Relaxed surfaces of BaAlNO (Cmce)

Miller indices refer to the conventional cell with roughly a = 5.8 Å, b = 11.5 Å, c = 7.8 Å. A slab's termination, or an adsorbate's site, needn't be the most stable one. Unless it was free, the lattice is the bulk crystal's, which may come from another functional.

A (010) slab (8 Al, 8 Ba, 8 N and 8 O atoms), relaxed in r2SCAN+rVV10:
32
Lattice="5.5618 0 0 0 7.7763 0 0 0 25.5932" pbc="T T F"
Ba 2.781 4.359 8.009
Ba 0 7.305 8.009
O 1.39 1.944 8.636
O 4.171 1.944 8.636
N 0 4.68 8.657
N 2.781 6.984 8.657
Al 2.781 1.013 9.228
Al 0 2.875 9.228
Al 0 4.967 10.513
Al 2.781 6.697 10.513
N 2.781 0.689 11.092
N 0 3.199 11.092
O 1.39 5.832 11.232
O 4.171 5.832 11.232
Ba 0 0.618 11.867
Ba 2.781 3.27 11.867
Ba 0 4.506 13.727
Ba 2.781 7.158 13.727
O 1.39 1.944 14.361
O 4.171 1.944 14.361
N 2.781 4.578 14.501
N 0 7.087 14.501
Al 0 1.079 15.08
Al 2.781 2.809 15.08
Al 2.781 4.901 16.365
Al 0 6.763 16.365
N 0 0.792 16.936
N 2.781 3.096 16.936
O 1.39 5.832 16.957
O 4.171 5.832 16.957
Ba 2.781 0.471 17.584
Ba 0 3.417 17.584

A (010) slab (12 Al, 12 Ba, 12 N and 12 O atoms), relaxed in r2SCAN+rVV10 with the first 20 atoms held:
48
Lattice="5.5618 0 0 0 7.7763 0 0 0 31.4188" pbc="T T F"
Ba 0 0.57 11.868
Ba 2.781 3.318 11.868
Ba 0 4.458 13.726
Ba 2.781 7.206 13.726
O 1.39 1.944 14.411
O 4.171 1.944 14.411
N 2.781 4.595 14.474
N 0 7.07 14.474
Al 0 1.063 15.108
Al 2.781 2.825 15.108
Al 2.781 4.952 16.311
Al 0 6.713 16.311
N 0 0.707 16.945
N 2.781 3.181 16.945
O 1.39 5.832 17.008
O 4.171 5.832 17.008
Ba 2.781 0.57 17.693
Ba 0 3.318 17.693
Ba 2.781 4.458 19.551
Ba 0 7.206 19.551
Ba 2.781 4.357 8.006
Ba 0 7.307 8.006
O 1.39 1.944 8.636
O 4.171 1.944 8.636
N 0 4.676 8.657
N 2.781 6.989 8.657
Al 2.781 1.018 9.233
Al 0 2.87 9.233
Al 0 4.964 10.51
Al 2.781 6.7 10.51
N 2.781 0.691 11.098
N 0 3.197 11.098
O 1.39 5.832 11.22
O 4.171 5.832 11.22
O 1.39 1.944 20.199
O 4.171 1.944 20.199
N 0 4.58 20.321
N 2.781 7.085 20.321
Al 2.781 1.076 20.909
Al 0 2.812 20.909
Al 0 4.906 22.186
Al 2.781 6.758 22.186
N 2.781 0.788 22.762
N 0 3.101 22.762
O 1.39 5.832 22.783
O 4.171 5.832 22.783
Ba 0 0.469 23.413
Ba 2.781 3.419 23.413
